Relaxed structures from a DFT study of Zr on Mo's site in free-standing monolayer 2H-MoTe2

They can include metastable forms and reference structures, such as a clean host or a free molecule. Learned potentials proposed many of the starting structures, and made any amorphous part.

A slab (Mo35Te72Zr, net moment 2 μB), relaxed in HSE06:
108
Lattice="21.0747 0 0 -10.5374 18.2512 0 0 0 20" pbc="T T F"
Te 7.03 2.026 8.212
Te 10.538 2.03 8.206
Te 14.045 2.026 8.212
Te 0 2.163 8.186
Te -1.766 5.139 8.174
Te 1.767 5.138 8.174
Te 5.268 5.075 8.21
Te 8.78 5.07 8.218
Te 12.295 5.07 8.219
Te 15.807 5.075 8.211
Te -3.519 8.126 8.213
Te 0 8.129 8.216
Te 3.519 8.125 8.212
Te 7.028 8.113 8.212
Te 10.538 8.109 8.208
Te 14.047 8.113 8.212
Te -5.259 11.145 8.201
Te 5.259 11.144 8.2
Te 8.779 11.148 8.217
Te 12.296 11.148 8.217
Te -1.753 11.156 8.21
Te 1.754 11.156 8.209
Te -7.003 14.167 8.219
Te -3.501 14.184 8.215
Te 0 14.19 8.204
Te 3.501 14.184 8.215
Te 7.003 14.168 8.218
Te 10.537 14.191 8.21
Te -8.667 17.17 8.152
Te -5.208 17.213 8.172
Te -1.745 17.233 8.216
Te 1.745 17.234 8.216
Te 5.209 17.214 8.172
Te 8.667 17.171 8.152
Te 3.503 2.015 8.256
Te 17.572 2.015 8.256
Mo 10.538 0.011 10.001
Mo 8.787 3.034 10.001
Mo 12.288 3.034 10.001
Mo 5.286 3.053 10
Mo 15.789 3.053 10.001
Mo -1.767 3.188 10
Mo 1.767 3.188 10
Mo -3.509 6.099 10.001
Mo 0 6.095 10
Mo 3.509 6.099 10
Mo 7.017 6.088 10
Mo 10.538 6.087 10.001
Mo 14.058 6.088 10.001
Mo -5.272 9.131 10.001
Mo -1.76 9.136 10
Mo 1.76 9.136 9.999
Mo 5.272 9.131 9.999
Mo 8.786 9.117 10
Mo 12.29 9.117 10
Mo -6.999 12.14 10
Mo 6.999 12.14 9.999
Mo -3.511 12.155 10
Mo 0 12.171 10
Mo 3.511 12.155 9.999
Mo 10.537 12.169 10
Mo -5.245 15.219 10
Mo -1.743 15.199 10
Mo 1.743 15.199 10
Mo 5.246 15.219 10
Mo 8.767 15.156 10
Mo 12.308 15.156 10
Mo -6.908 18.175 10
Mo -3.508 18.243 10.001
Mo 3.508 18.243 10
Mo 6.909 18.176 10
Zr 10.538 18.206 10
Te 3.502 2.015 11.744
Te 17.573 2.015 11.745
Te 7.03 2.026 11.789
Te 10.538 2.03 11.796
Te 14.045 2.026 11.789
Te 0 2.163 11.814
Te -1.766 5.139 11.827
Te 1.767 5.139 11.826
Te 5.268 5.075 11.79
Te 8.78 5.07 11.783
Te 12.295 5.07 11.783
Te 15.808 5.075 11.791
Te -3.518 8.126 11.788
Te 0.001 8.13 11.784
Te 3.519 8.126 11.787
Te 7.028 8.113 11.788
Te 10.537 8.109 11.793
Te 14.047 8.113 11.789
Te -5.259 11.145 11.8
Te 5.259 11.145 11.799
Te 8.779 11.148 11.783
Te 12.296 11.148 11.783
Te -1.753 11.157 11.79
Te 1.754 11.156 11.79
Te -7.003 14.167 11.781
Te -3.501 14.184 11.785
Te 0 14.19 11.796
Te 3.501 14.184 11.784
Te 7.003 14.167 11.781
Te 10.537 14.191 11.79
Te -8.667 17.17 11.848
Te -5.208 17.213 11.828
Te -1.745 17.233 11.785
Te 1.746 17.233 11.785
Te 5.209 17.213 11.828
Te 8.668 17.171 11.848

A slab (Mo35Te72Zr, charge -1, net moment 1 μB), relaxed in HSE06:
108
Lattice="21.0747 0 0 -10.5374 18.2512 0 0 0 20" pbc="T T F"
Te 0 2.141 8.126
Te 3.504 2.03 8.221
Te 7.025 2.025 8.214
Te 10.538 2.026 8.214
Te 14.05 2.024 8.216
Te 17.571 2.029 8.223
Te -1.765 5.098 8.21
Te 1.765 5.098 8.209
Te 5.27 5.073 8.212
Te 8.782 5.069 8.21
Te 12.293 5.068 8.21
Te 15.805 5.073 8.213
Te -3.511 8.122 8.203
Te 0 8.125 8.206
Te 3.512 8.122 8.203
Te 7.025 8.111 8.209
Te 10.537 8.115 8.22
Te 14.05 8.11 8.209
Te -5.26 11.147 8.214
Te 5.26 11.147 8.217
Te -1.751 11.155 8.202
Te 1.752 11.155 8.203
Te 8.777 11.157 8.212
Te 12.296 11.157 8.211
Te -6.973 14.158 8.169
Te -3.497 14.19 8.21
Te 0 14.192 8.209
Te 3.497 14.19 8.213
Te 6.972 14.157 8.171
Te -8.677 17.18 8.168
Te -5.234 17.226 8.212
Te -1.744 17.232 8.201
Te 1.745 17.232 8.202
Te 5.234 17.226 8.215
Te 8.676 17.18 8.17
Te 10.537 14.228 8.273
Zr 0 0.047 10.003
Mo 3.578 0.002 9.999
Mo 17.497 0.001 10.002
Mo 5.269 3.046 9.997
Mo 8.782 3.043 9.997
Mo 12.293 3.043 9.998
Mo 15.806 3.046 9.999
Mo -1.768 3.088 9.999
Mo 1.768 3.088 9.998
Mo -3.52 6.111 9.996
Mo 0 6.108 9.995
Mo 3.52 6.111 9.996
Mo 7.03 6.086 9.997
Mo 10.538 6.08 9.997
Mo 14.045 6.086 9.997
Mo -5.266 9.12 9.996
Mo -1.757 9.137 9.994
Mo 1.758 9.137 9.995
Mo 5.266 9.12 9.997
Mo 8.771 9.132 9.999
Mo 12.304 9.132 9.998
Mo 10.537 12.147 10.001
Mo -7.015 12.169 9.999
Mo -3.497 12.164 9.995
Mo 0 12.164 9.995
Mo 3.497 12.163 9.998
Mo 7.015 12.169 10.001
Mo -8.641 15.153 10.002
Mo -5.26 15.181 9.998
Mo -1.747 15.211 9.996
Mo 1.746 15.211 9.998
Mo 5.26 15.18 10.001
Mo 8.64 15.153 10.003
Mo -3.48 18.238 9.997
Mo 0 18.241 9.997
Mo 3.48 18.238 10
Te 10.538 14.227 11.732
Te 3.505 2.032 11.775
Te 7.025 2.025 11.779
Te 10.537 2.026 11.78
Te 14.049 2.025 11.781
Te 17.57 2.032 11.777
Te -1.764 5.101 11.783
Te 1.765 5.1 11.783
Te 5.269 5.074 11.78
Te 8.782 5.068 11.784
Te 12.293 5.069 11.784
Te 15.806 5.075 11.781
Te -3.51 8.123 11.787
Te 0 8.125 11.782
Te 3.51 8.122 11.788
Te 7.023 8.11 11.786
Te 10.538 8.114 11.777
Te 14.052 8.11 11.785
Te -5.258 11.146 11.778
Te 5.258 11.145 11.781
Te -1.751 11.154 11.787
Te 1.75 11.153 11.788
Te 8.777 11.155 11.79
Te 12.299 11.156 11.788
Te -6.97 14.156 11.831
Te -3.495 14.189 11.783
Te -0.001 14.19 11.783
Te 3.494 14.189 11.785
Te 6.97 14.156 11.833
Te -8.674 17.181 11.835
Te -5.232 17.226 11.784
Te -1.744 17.231 11.793
Te 1.743 17.231 11.794
Te 5.232 17.226 11.787
Te 8.675 17.181 11.837
Te 0.001 2.145 11.874

A slab (Mo35Te72Zr, charge -2), relaxed in HSE06:
108
Lattice="21.0747 0 0 -10.5374 18.2512 0 0 0 20" pbc="T T F"
Te 0 2.14 8.15
Te 8.686 17.182 8.15
Te 3.496 2.018 8.237
Te 7.022 2.023 8.218
Te 10.537 2.024 8.218
Te 14.052 2.023 8.217
Te 17.58 2.018 8.237
Te -1.762 5.106 8.207
Te 1.762 5.106 8.208
Te 5.263 5.07 8.217
Te 8.779 5.068 8.217
Te 12.295 5.068 8.217
Te 15.811 5.07 8.217
Te -3.51 8.125 8.21
Te 0 8.128 8.212
Te 3.51 8.124 8.209
Te 7.021 8.113 8.218
Te 10.537 8.113 8.217
Te 14.053 8.113 8.217
Te -5.257 11.149 8.209
Te 5.257 11.15 8.21
Te -1.752 11.157 8.211
Te 1.752 11.156 8.211
Te 8.778 11.158 8.218
Te 12.296 11.158 8.218
Te -6.997 14.172 8.208
Te -3.499 14.187 8.212
Te 0 14.191 8.211
Te 3.499 14.188 8.212
Te 6.997 14.173 8.209
Te 10.537 14.215 8.237
Te -8.684 17.181 8.15
Te -5.235 17.224 8.208
Te -1.747 17.229 8.209
Te 1.747 17.229 8.21
Te 5.235 17.224 8.208
Zr 0 0.001 10
Mo 5.27 3.043 10
Mo 8.782 3.04 10
Mo 12.293 3.039 10
Mo 15.804 3.043 10
Mo -1.764 3.111 10
Mo 1.765 3.11 10
Mo -3.515 6.113 10
Mo -0.001 6.114 10
Mo 3.515 6.113 10
Mo 7.023 6.084 10
Mo 10.537 6.083 10
Mo 14.051 6.085 10
Mo -5.261 9.131 10
Mo -1.755 9.138 10
Mo 1.755 9.137 10
Mo 5.26 9.131 10
Mo 8.779 9.126 10
Mo 12.295 9.126 10
Mo -7.001 12.151 10
Mo -3.502 12.162 10
Mo 0 12.168 10
Mo 3.502 12.163 10
Mo 7.001 12.15 10.001
Mo 10.537 12.166 10
Mo -8.726 15.167 10
Mo -5.243 15.194 10
Mo -1.746 15.203 10.001
Mo 1.747 15.202 10
Mo 5.243 15.195 10
Mo 8.727 15.169 10
Mo -6.961 18.225 10
Mo -3.486 18.238 10.001
Mo 0 18.241 10
Mo 3.487 18.239 10
Mo 6.963 18.224 10
Te 3.495 2.018 11.764
Te 7.022 2.023 11.783
Te 10.537 2.024 11.783
Te 14.052 2.023 11.783
Te 17.58 2.018 11.763
Te -1.762 5.106 11.793
Te 1.761 5.106 11.792
Te 5.263 5.07 11.783
Te 8.779 5.068 11.784
Te 12.296 5.068 11.783
Te 15.811 5.07 11.783
Te -3.51 8.124 11.79
Te 0 8.128 11.789
Te 3.51 8.124 11.791
Te 7.021 8.113 11.783
Te 10.537 8.113 11.784
Te 14.053 8.113 11.783
Te -5.257 11.149 11.792
Te 5.257 11.149 11.791
Te -1.752 11.156 11.79
Te 1.752 11.156 11.79
Te 8.778 11.158 11.783
Te 12.296 11.158 11.783
Te -6.997 14.172 11.793
Te -3.499 14.187 11.789
Te 0 14.191 11.79
Te 3.499 14.188 11.789
Te 6.997 14.173 11.792
Te 10.537 14.215 11.764
Te -5.235 17.224 11.793
Te -1.746 17.229 11.792
Te 1.747 17.229 11.791
Te 5.236 17.225 11.793
Te 0 2.14 11.85
Te -8.684 17.181 11.85
Te 8.685 17.182 11.85

A slab (Mo35Te72Zr, charge +1, net moment 3 μB), relaxed in rev-vdW-DF2:
108
Lattice="21.2289 0 0 -10.6145 18.3848 0 0 0 20" pbc="T T F"
Te 3.527 2.036 8.206
Te 7.079 2.042 8.192
Te 10.614 2.047 8.181
Te 14.15 2.042 8.191
Te 17.702 2.036 8.206
Te 0 2.174 8.153
Te 5.309 5.11 8.191
Te 8.846 5.107 8.193
Te 12.383 5.107 8.192
Te 15.921 5.11 8.19
Te -1.781 5.162 8.164
Te 1.782 5.163 8.164
Te -3.544 8.183 8.188
Te 0.001 8.187 8.195
Te 3.545 8.183 8.19
Te 7.08 8.169 8.182
Te 10.614 8.171 8.192
Te 14.149 8.169 8.181
Te -5.3 11.224 8.188
Te -1.764 11.237 8.184
Te 1.765 11.237 8.184
Te 5.3 11.224 8.189
Te 8.844 11.233 8.192
Te 12.386 11.232 8.19
Te -7.034 14.26 8.163
Te -3.524 14.291 8.195
Te 0.001 14.294 8.184
Te 3.525 14.291 8.197
Te 7.035 14.26 8.165
Te 10.615 14.312 8.207
Te -8.731 17.297 8.152
Te -5.252 17.346 8.164
Te 5.254 17.346 8.165
Te 8.733 17.298 8.154
Te -1.755 17.363 8.189
Te 1.756 17.363 8.189
Zr 0.002 0 10
Mo 10.615 0.013 10.001
Mo 5.306 3.064 10.001
Mo 8.851 3.058 10.001
Mo 12.378 3.058 10.001
Mo 15.923 3.064 10
Mo -1.794 3.17 10
Mo 1.794 3.171 10
Mo -3.538 6.142 10.001
Mo 0.001 6.133 10.001
Mo 3.539 6.141 10.002
Mo 7.074 6.135 10.002
Mo 10.615 6.128 10.001
Mo 14.155 6.135 10
Mo -1.775 9.204 10.001
Mo 1.775 9.205 10.002
Mo 5.319 9.186 10.002
Mo 8.838 9.19 10.002
Mo 12.391 9.191 10.001
Mo 15.911 9.186 10.001
Mo -7.065 12.25 10.001
Mo -3.53 12.245 10.001
Mo 3.531 12.244 10.002
Mo 7.064 12.25 10.002
Mo 0.001 12.257 10.002
Mo 10.616 12.256 10.001
Mo -8.764 15.246 10
Mo 8.766 15.247 10.001
Mo -5.303 15.318 10.001
Mo -1.755 15.32 10.001
Mo 1.755 15.32 10.002
Mo 5.304 15.318 10.002
Mo -6.972 18.353 10
Mo -3.526 18.377 10.001
Mo 3.527 18.378 10.001
Mo 6.973 18.354 10.001
Te 3.526 2.035 11.795
Te 7.079 2.042 11.81
Te 10.615 2.047 11.821
Te 14.15 2.043 11.81
Te 17.702 2.037 11.795
Te 0.001 2.173 11.847
Te 5.308 5.109 11.812
Te 8.846 5.107 11.81
Te 12.384 5.107 11.81
Te 15.921 5.11 11.811
Te -1.781 5.162 11.837
Te 1.782 5.161 11.838
Te -3.544 8.182 11.814
Te 0 8.186 11.807
Te 3.545 8.182 11.814
Te 7.081 8.168 11.822
Te 10.615 8.171 11.81
Te 14.149 8.168 11.82
Te -5.3 11.224 11.813
Te -1.765 11.237 11.819
Te 1.765 11.237 11.82
Te 5.301 11.224 11.815
Te 8.844 11.233 11.811
Te 12.386 11.232 11.811
Te -7.034 14.26 11.838
Te -3.525 14.292 11.807
Te 0 14.294 11.82
Te 3.525 14.292 11.808
Te 7.036 14.261 11.838
Te 10.616 14.312 11.795
Te -8.732 17.298 11.848
Te -5.253 17.347 11.837
Te 5.254 17.347 11.838
Te 8.735 17.299 11.847
Te -1.756 17.363 11.814
Te 1.756 17.364 11.814

A slab (Mo35Te72Zr, net moment 2 μB), relaxed in rev-vdW-DF2:
108
Lattice="21.2289 0 0 -10.6145 18.3848 0 0 0 20" pbc="T T F"
Te 0.001 2.15 8.127
Te -8.751 17.31 8.127
Te 8.754 17.31 8.133
Te 3.529 2.037 8.212
Te 7.078 2.04 8.189
Te 10.614 2.043 8.184
Te 14.151 2.04 8.186
Te 17.703 2.037 8.214
Te -1.776 5.146 8.169
Te 1.777 5.144 8.173
Te 5.307 5.11 8.188
Te 8.845 5.106 8.19
Te 12.385 5.106 8.19
Te 15.923 5.109 8.187
Te -3.54 8.18 8.186
Te 0 8.183 8.19
Te 3.54 8.18 8.184
Te 7.077 8.171 8.184
Te 10.615 8.172 8.19
Te 14.152 8.17 8.182
Te -5.3 11.229 8.186
Te -1.766 11.237 8.181
Te 1.765 11.237 8.181
Te 5.299 11.228 8.185
Te 8.843 11.235 8.186
Te 12.386 11.235 8.188
Te -7.046 14.273 8.169
Te -3.529 14.294 8.191
Te -0.001 14.295 8.181
Te 3.527 14.293 8.189
Te 7.044 14.273 8.168
Te 10.616 14.313 8.215
Te 5.269 17.35 8.168
Te -5.271 17.351 8.173
Te -1.761 17.36 8.185
Te 1.759 17.36 8.186
Zr 0.009 0.003 10
Mo 10.613 0.004 9.997
Mo -1.769 3.144 9.998
Mo 1.774 3.138 9.999
Mo 5.315 3.07 9.999
Mo 8.849 3.06 9.998
Mo 12.382 3.058 9.997
Mo 15.913 3.068 9.998
Mo -3.537 6.141 9.997
Mo -0.002 6.137 9.998
Mo 3.539 6.145 9.998
Mo 7.075 6.133 9.998
Mo 10.614 6.128 9.997
Mo 14.156 6.134 9.997
Mo -1.771 9.204 9.997
Mo 1.772 9.203 9.997
Mo 5.31 9.19 9.997
Mo 8.84 9.194 9.997
Mo 12.391 9.192 9.997
Mo 15.917 9.19 9.997
Mo -3.529 12.248 9.997
Mo 3.529 12.249 9.997
Mo 10.614 12.246 9.998
Mo -7.064 12.251 9.998
Mo -0.001 12.256 9.997
Mo 7.064 12.25 9.997
Mo -8.774 15.279 9.999
Mo -5.302 15.315 9.999
Mo -1.757 15.318 9.997
Mo 1.758 15.317 9.997
Mo 5.299 15.316 9.997
Mo 8.775 15.277 9.998
Mo 7.004 18.347 9.998
Mo -7.009 18.352 10
Mo -3.525 18.376 9.999
Mo 3.527 18.377 9.997
Te 3.529 2.038 11.787
Te 7.079 2.041 11.808
Te 10.615 2.043 11.811
Te 14.151 2.04 11.808
Te 17.703 2.037 11.782
Te -1.776 5.147 11.827
Te 1.777 5.146 11.824
Te 5.307 5.111 11.808
Te 8.845 5.107 11.805
Te 12.385 5.106 11.804
Te 15.923 5.109 11.807
Te -3.54 8.181 11.808
Te 0 8.184 11.805
Te 3.54 8.181 11.81
Te 7.077 8.171 11.811
Te 10.615 8.172 11.804
Te 14.152 8.17 11.812
Te -5.3 11.228 11.809
Te -1.765 11.237 11.813
Te 1.765 11.238 11.812
Te 5.299 11.229 11.808
Te 8.842 11.235 11.808
Te 12.386 11.234 11.808
Te -7.045 14.272 11.829
Te -3.528 14.294 11.805
Te 0 14.294 11.813
Te 3.527 14.293 11.805
Te 7.044 14.272 11.826
Te 10.615 14.312 11.781
Te 5.268 17.349 11.826
Te -5.27 17.351 11.825
Te -1.759 17.36 11.811
Te 1.76 17.36 11.808
Te 0.001 2.151 11.872
Te -8.751 17.309 11.873
Te 8.753 17.309 11.865

A slab (Mo35Te72Zr, charge -1, net moment 1 μB), relaxed in rev-vdW-DF2:
108
Lattice="21.2289 0 0 -10.6145 18.3848 0 0 0 20" pbc="T T F"
Te 0.004 2.149 8.135
Te -8.766 17.317 8.111
Te 8.755 17.306 8.135
Te 3.534 2.036 8.199
Te 7.079 2.041 8.19
Te 10.614 2.042 8.19
Te 14.157 2.038 8.188
Te 17.72 2.025 8.236
Te 1.775 5.138 8.19
Te 5.304 5.107 8.197
Te 8.845 5.107 8.191
Te 12.387 5.105 8.196
Te 15.928 5.106 8.188
Te -1.774 5.157 8.158
Te -3.539 8.182 8.192
Te 0.002 8.187 8.191
Te 3.538 8.183 8.183
Te 7.074 8.172 8.194
Te 10.613 8.171 8.191
Te 14.153 8.172 8.189
Te -5.299 11.233 8.186
Te -1.767 11.24 8.186
Te 1.765 11.238 8.19
Te 5.297 11.229 8.184
Te 8.844 11.238 8.197
Te 12.386 11.234 8.191
Te -7.061 14.281 8.194
Te -3.528 14.294 8.187
Te -0.003 14.295 8.186
Te 3.526 14.29 8.191
Te 7.052 14.278 8.191
Te 10.618 14.305 8.198
Te 5.261 17.343 8.16
Te -5.284 17.359 8.194
Te -1.763 17.357 8.186
Te 1.76 17.358 8.193
Mo 10.611 -0.001 10
Mo 1.798 3.112 9.999
Mo 5.312 3.057 10
Mo 8.848 3.065 10
Mo 12.386 3.054 9.999
Mo 15.913 3.069 9.998
Mo -1.745 3.178 9.999
Mo -3.533 6.138 9.998
Mo -0.016 6.147 9.999
Mo 7.077 6.129 10
Mo 10.613 6.129 10
Mo 14.163 6.132 9.999
Mo 3.54 6.158 10
Mo -5.308 9.197 9.999
Mo -1.767 9.206 9.999
Mo 1.774 9.2 10
Mo 5.3 9.196 10.001
Mo 8.845 9.191 10.001
Mo 12.384 9.19 10
Mo -7.062 12.237 10
Mo 3.534 12.249 10.001
Mo 7.051 12.239 10.001
Mo -3.531 12.254 10
Mo -0.003 12.258 10
Mo 10.622 12.256 10.001
Mo -8.822 15.303 10
Mo -5.286 15.309 10
Mo -1.763 15.316 10
Mo 1.758 15.312 10
Mo 5.282 15.324 10
Mo 8.82 15.271 10
Mo 6.991 18.307 9.999
Zr -10.595 18.374 10
Mo -7.05 18.371 10
Mo -3.514 18.383 10
Mo 3.532 18.376 9.999
Te 3.533 2.036 11.801
Te 7.08 2.041 11.81
Te 10.615 2.042 11.809
Te 14.157 2.038 11.809
Te 17.72 2.026 11.761
Te 1.774 5.138 11.809
Te 5.304 5.106 11.804
Te 8.845 5.107 11.809
Te 12.388 5.105 11.802
Te 15.929 5.106 11.809
Te -1.775 5.157 11.839
Te -3.539 8.181 11.806
Te 0.001 8.186 11.808
Te 3.538 8.182 11.818
Te 7.074 8.172 11.807
Te 10.614 8.171 11.809
Te 14.154 8.171 11.809
Te -5.299 11.232 11.813
Te -1.767 11.239 11.814
Te 1.764 11.238 11.811
Te 5.297 11.229 11.818
Te 8.844 11.238 11.805
Te 12.387 11.233 11.81
Te -7.061 14.281 11.806
Te -3.528 14.294 11.813
Te -0.003 14.296 11.814
Te 3.526 14.29 11.81
Te 7.053 14.279 11.809
Te 10.618 14.306 11.802
Te 5.261 17.344 11.839
Te -5.284 17.359 11.807
Te -1.762 17.358 11.814
Te 1.76 17.359 11.806
Te 0.003 2.15 11.863
Te -8.767 17.317 11.889
Te 8.755 17.307 11.864

A slab (Mo35Te72Zr, charge -2), relaxed in rev-vdW-DF2:
108
Lattice="21.2289 0 0 -10.6145 18.3848 0 0 0 20" pbc="T T F"
Te 0 2.144 8.128
Te -8.757 17.312 8.127
Te 8.756 17.312 8.129
Te 3.519 2.032 8.214
Te 7.072 2.037 8.195
Te 10.614 2.038 8.196
Te 14.157 2.036 8.194
Te 17.711 2.031 8.214
Te -1.773 5.141 8.182
Te 1.774 5.141 8.183
Te 5.3 5.106 8.196
Te 8.842 5.106 8.196
Te 12.385 5.105 8.194
Te 15.929 5.106 8.193
Te -3.535 8.183 8.184
Te 0.001 8.187 8.188
Te 3.536 8.184 8.188
Te 7.072 8.174 8.197
Te 10.613 8.175 8.196
Te 14.155 8.173 8.193
Te -5.296 11.232 8.185
Te -1.764 11.238 8.186
Te 1.765 11.238 8.189
Te 5.296 11.233 8.191
Te 8.842 11.243 8.197
Te 12.385 11.243 8.194
Te -7.048 14.279 8.182
Te -3.524 14.292 8.188
Te 0.001 14.294 8.189
Te 3.524 14.291 8.191
Te 7.047 14.278 8.186
Te 10.613 14.324 8.218
Te 5.276 17.349 8.187
Te -5.275 17.351 8.185
Te -1.76 17.355 8.187
Te 1.76 17.355 8.188
Zr 0 -0.001 9.999
Mo -1.77 3.13 9.998
Mo 1.77 3.131 9.999
Mo 5.308 3.063 10
Mo 8.844 3.061 10.001
Mo 12.385 3.06 10
Mo 15.922 3.064 9.999
Mo 7.073 6.13 10.002
Mo 10.615 6.129 10
Mo 14.157 6.13 9.998
Mo -3.537 6.156 9.997
Mo 0 6.157 9.998
Mo 3.537 6.156 10
Mo -5.299 9.197 9.997
Mo -1.768 9.205 9.998
Mo 1.768 9.205 10
Mo 5.299 9.197 10.003
Mo 8.842 9.196 10.002
Mo 12.387 9.196 9.999
Mo -7.053 12.244 9.999
Mo 7.054 12.244 10.003
Mo -3.526 12.252 9.998
Mo 0 12.256 10
Mo 3.526 12.252 10.003
Mo 10.614 12.256 10.001
Mo -8.785 15.289 10
Mo -5.282 15.305 9.999
Mo -1.76 15.314 10
Mo 1.76 15.314 10.002
Mo 5.281 15.305 10.003
Mo 8.785 15.289 10.002
Mo -7.02 18.353 9.999
Mo -3.514 18.372 10
Mo 0 18.374 10.001
Mo 3.514 18.371 10.001
Mo 7.02 18.353 10.001
Te 3.518 2.031 11.785
Te 7.072 2.037 11.806
Te 10.615 2.039 11.805
Te 14.158 2.038 11.805
Te 17.711 2.033 11.785
Te -1.773 5.141 11.814
Te 1.772 5.141 11.815
Te 5.299 5.105 11.806
Te 8.843 5.106 11.806
Te 12.387 5.106 11.805
Te 15.93 5.107 11.803
Te -3.535 8.183 11.81
Te -0.001 8.186 11.809
Te 3.534 8.182 11.814
Te 7.073 8.173 11.808
Te 10.616 8.175 11.806
Te 14.157 8.173 11.804
Te -5.295 11.231 11.81
Te -1.765 11.237 11.812
Te 1.763 11.237 11.814
Te 5.295 11.232 11.815
Te 8.844 11.243 11.808
Te 12.387 11.243 11.805
Te -7.048 14.278 11.816
Te -3.525 14.291 11.81
Te -0.001 14.294 11.813
Te 3.523 14.292 11.814
Te 7.049 14.279 11.819
Te 10.615 14.325 11.784
Te -5.276 17.35 11.814
Te -1.761 17.355 11.814
Te 1.76 17.356 11.814
Te 5.276 17.351 11.816
Te 0 2.145 11.869
Te -8.757 17.313 11.872
Te 8.758 17.314 11.873
